Relaxed point defects in Hf5BN4 (I4/m)

Each is one defect in a periodic cell, named by the atoms that it adds and removes. Nearby atoms may have rearranged, and its site needn't be the most stable one. Unless it was free, the lattice is the bulk crystal's, which may come from another functional.

Nb in place of one Hf atom (B8Hf39N32Nb), relaxed in r2SCAN:
80
Lattice="-7.2628 7.2628 0 7.2628 0 9.1281 14.5256 14.5256 18.2561" pbc="T T T"
N -1.439 4.363 2.287
Hf -5.086 7.969 2.264
Hf 1.458 2.918 4.563
N 0.742 5.066 4.569
N -2.195 6.526 4.569
Hf 0.003 7.265 4.583
Hf -2.913 8.719 4.568
N 4.375 1.442 6.849
Hf 3.635 3.633 6.85
N 2.894 5.824 6.849
N -1.439 11.626 6.844
Hf 0.707 5.091 6.866
B 0.003 7.265 6.867
Hf 2.177 7.969 6.866
Hf -0.701 9.439 6.866
N 6.52 2.219 9.129
B 3.635 3.633 9.129
Hf 5.812 4.357 9.129
Hf 2.894 5.816 9.129
N 5.067 6.519 9.129
Nb 0.003 7.264 9.129
N 2.22 8.01 9.129
Hf 4.359 8.719 9.129
Hf 1.452 10.155 9.129
N 0.749 12.329 9.129
N 8.706 2.893 11.409
Hf 7.972 5.094 11.408
Hf 5.096 6.558 11.408
B 7.266 7.265 11.418
N 4.365 8.707 11.415
Hf 6.56 9.435 11.408
Hf 3.634 10.896 11.409
N 5.826 11.636 11.409
N 2.904 13.085 11.415
Hf 2.174 15.233 11.408
Hf 10.182 5.81 13.696
N 9.464 8.003 13.697
N 6.527 9.463 13.697
Hf 8.72 10.181 13.696
B 3.635 10.896 13.693
Hf 5.812 11.611 13.691
N 8.004 12.329 13.689
N 5.068 13.789 13.689
Hf 4.35 15.982 13.691
Hf 12.358 6.558 15.979
N 11.627 8.707 15.972
N 8.706 10.155 15.977
Hf 10.897 10.896 15.978
Hf 7.972 12.357 15.979
N 10.167 13.085 15.972
B 7.266 14.527 15.968
Hf 9.436 15.233 15.979
Hf 6.56 16.698 15.979
N 5.826 18.899 15.977
N 13.783 9.463 18.257
B 10.897 10.896 18.257
Hf 13.08 11.637 18.257
Hf 10.173 13.073 18.257
N 12.312 13.781 18.257
Hf 7.266 14.528 18.257
N 9.464 15.273 18.257
Hf 11.638 15.976 18.257
Hf 8.72 17.435 18.257
N 8.012 19.573 18.257
N 15.971 10.166 20.543
Hf 15.233 12.353 20.52
Hf 12.355 13.823 20.52
B 14.529 14.527 20.52
N 11.638 15.968 20.537
Hf 13.825 16.701 20.52
Hf 10.897 18.159 20.537
N 10.157 20.35 20.537
Hf 17.445 13.073 22.819
Hf 14.529 14.527 22.803
N 16.727 15.266 22.817
N 13.79 16.726 22.817
B 10.897 18.159 22.821
Hf 13.075 18.874 22.824
Hf 19.618 13.823 25.122
N 15.971 17.429 25.1

Nb in place of one B atom (B7Hf40N32Nb), relaxed in r2SCAN:
80
Lattice="-7.2628 7.2628 0 7.2628 0 9.1281 14.5256 14.5256 18.2561" pbc="T T T"
Hf 0.003 0.019 0.025
Hf -4.711 7.908 2.101
N -1.461 4.481 2.279
Hf 1.441 2.859 4.503
B 3.607 3.603 4.55
N 0.727 5.047 4.559
N -2.188 6.526 4.57
Hf 0.013 7.255 4.57
Hf -2.902 8.716 4.569
N 4.359 1.419 6.826
Hf 3.598 3.616 6.833
Hf 0.708 5.069 6.83
N 2.88 5.81 6.825
Hf 2.184 7.977 6.842
Hf -0.721 9.431 6.844
N -1.455 11.607 6.841
B 0.001 7.253 6.864
N 6.474 2.24 9.041
N 2.273 7.991 9.047
Hf 5.784 4.388 9.064
Hf 2.912 5.785 9.084
N 5.083 6.533 9.134
Hf 4.416 8.743 9.077
Hf 7.292 7.267 9.166
Hf 1.47 10.16 9.173
N 0.741 12.32 9.156
N 8.658 2.837 11.387
Hf 7.986 5.082 11.413
Hf 5.154 6.531 11.411
B 7.294 7.269 11.429
N 4.493 8.749 11.404
Hf 6.571 9.443 11.413
Hf 3.662 10.912 11.403
N 5.834 11.644 11.417
N 2.93 13.099 11.413
Hf 2.19 15.226 11.417
Hf 10.173 5.786 13.696
N 9.463 7.987 13.691
N 6.537 9.436 13.695
Hf 8.715 10.176 13.7
Hf 5.782 11.557 13.707
N 5.019 13.743 13.75
Hf 4.365 15.991 13.689
N 7.996 12.265 13.753
Hf 7.149 14.281 13.952
Hf 12.317 6.523 16.025
N 11.639 8.694 15.956
N 8.704 10.136 15.976
Hf 10.9 10.896 15.973
Hf 7.999 12.297 16.04
N 10.158 13.079 15.979
Hf 9.435 15.22 15.977
Hf 6.558 16.697 15.971
N 5.831 18.885 15.969
B 7.252 14.492 16.072
Hf 13.081 11.623 18.247
Hf 11.55 15.97 18.204
Hf 8.704 17.444 18.248
N 13.814 9.465 18.255
B 10.905 10.891 18.252
Hf 10.187 13.056 18.262
N 12.333 13.796 18.256
N 9.448 15.251 18.261
N 8.001 19.603 18.254
Hf 13.47 16.949 20.333
N 15.959 10.202 20.54
Hf 15.22 12.403 20.549
Hf 12.387 13.838 20.546
N 11.533 15.98 20.513
Hf 10.815 18.201 20.53
N 10.221 20.317 20.514
Nb 14.792 15.105 20.911
B 18.152 10.896 22.817
Hf 17.438 13.084 22.829
N 16.702 15.227 22.795
N 13.764 16.677 22.787
Hf 13.067 18.88 22.833
Hf 19.612 13.791 25.092
N 15.949 17.395 25.084
B 18.141 18.154 27.367

Nb in place of one N atom (B8Hf40N31Nb), relaxed in r2SCAN:
80
Lattice="-7.2628 7.2628 0 7.2628 0 9.1281 14.5256 14.5256 18.2561" pbc="T T T"
N -1.597 4.298 2.331
Hf -5.1 7.985 2.296
N -2.219 6.53 4.542
Hf -2.901 8.729 4.541
Hf 1.469 2.864 4.622
N 0.762 5.062 4.752
N 4.398 1.472 6.804
Hf 3.679 3.646 6.842
N 2.905 5.822 6.847
B 0.037 7.276 6.835
Hf 2.189 7.981 6.828
Hf -0.693 9.459 6.827
N -1.434 11.642 6.833
Hf 0.731 5.093 6.873
N 6.513 2.176 9.137
B 3.659 3.657 9.121
Hf 5.86 4.377 9.141
Hf 2.933 5.816 9.124
N 5.022 6.578 9.119
Hf 0.024 7.242 9.125
N 2.222 7.967 9.126
Hf 4.3 8.773 9.133
Hf 1.382 10.008 9.115
Nb 1.355 12.596 9.779
B 7.286 7.131 11.349
Hf 2.181 15.154 11.348
Hf 5.059 6.547 11.397
N 4.349 8.705 11.399
Hf 6.548 9.411 11.394
Hf 3.556 10.953 11.4
N 5.813 11.615 11.406
N 2.919 13.087 11.449
N 8.664 2.783 11.526
Hf 7.66 4.817 11.815
Hf 10.185 5.807 13.719
Hf 7.265 7.275 13.67
N 9.447 7.98 13.658
N 6.52 9.449 13.67
Hf 8.698 10.158 13.667
B 3.625 10.891 13.682
B 10.855 10.87 13.685
Hf 5.816 11.6 13.674
N 7.993 12.321 13.684
N 5.054 13.775 13.677
Hf 7.232 14.503 13.691
Hf 4.322 15.962 13.685
N 10.2 13.13 15.808
N 8.712 10.13 15.936
B 7.259 14.552 15.936
Hf 9.418 15.292 15.931
Hf 6.509 16.716 15.948
Hf 12.342 6.559 15.975
N 11.612 8.715 15.961
Hf 10.859 10.874 15.956
Hf 7.979 12.341 15.992
N 5.832 18.901 15.975
Hf 10.545 13.325 17.865
Hf 14.378 7.433 18.175
B 10.78 11.019 18.247
Hf 13.067 11.606 18.242
N 9.522 15.36 18.189
Hf 11.67 16.033 18.224
Hf 8.733 17.432 18.246
N 13.76 9.511 18.25
N 12.523 13.849 18.263
N 8.014 19.586 18.271
N 15.942 10.129 20.52
Hf 15.234 12.333 20.521
Hf 12.37 13.805 20.526
B 14.533 14.493 20.543
N 11.607 15.939 20.526
Hf 10.874 18.133 20.532
N 10.145 20.338 20.523
Hf 13.774 16.638 20.564
Hf 17.418 13.061 22.797
N 16.726 15.251 22.807
N 13.752 16.691 22.833
Hf 12.994 18.835 22.899
Hf 19.69 13.862 25.018
N 15.965 17.435 25.118
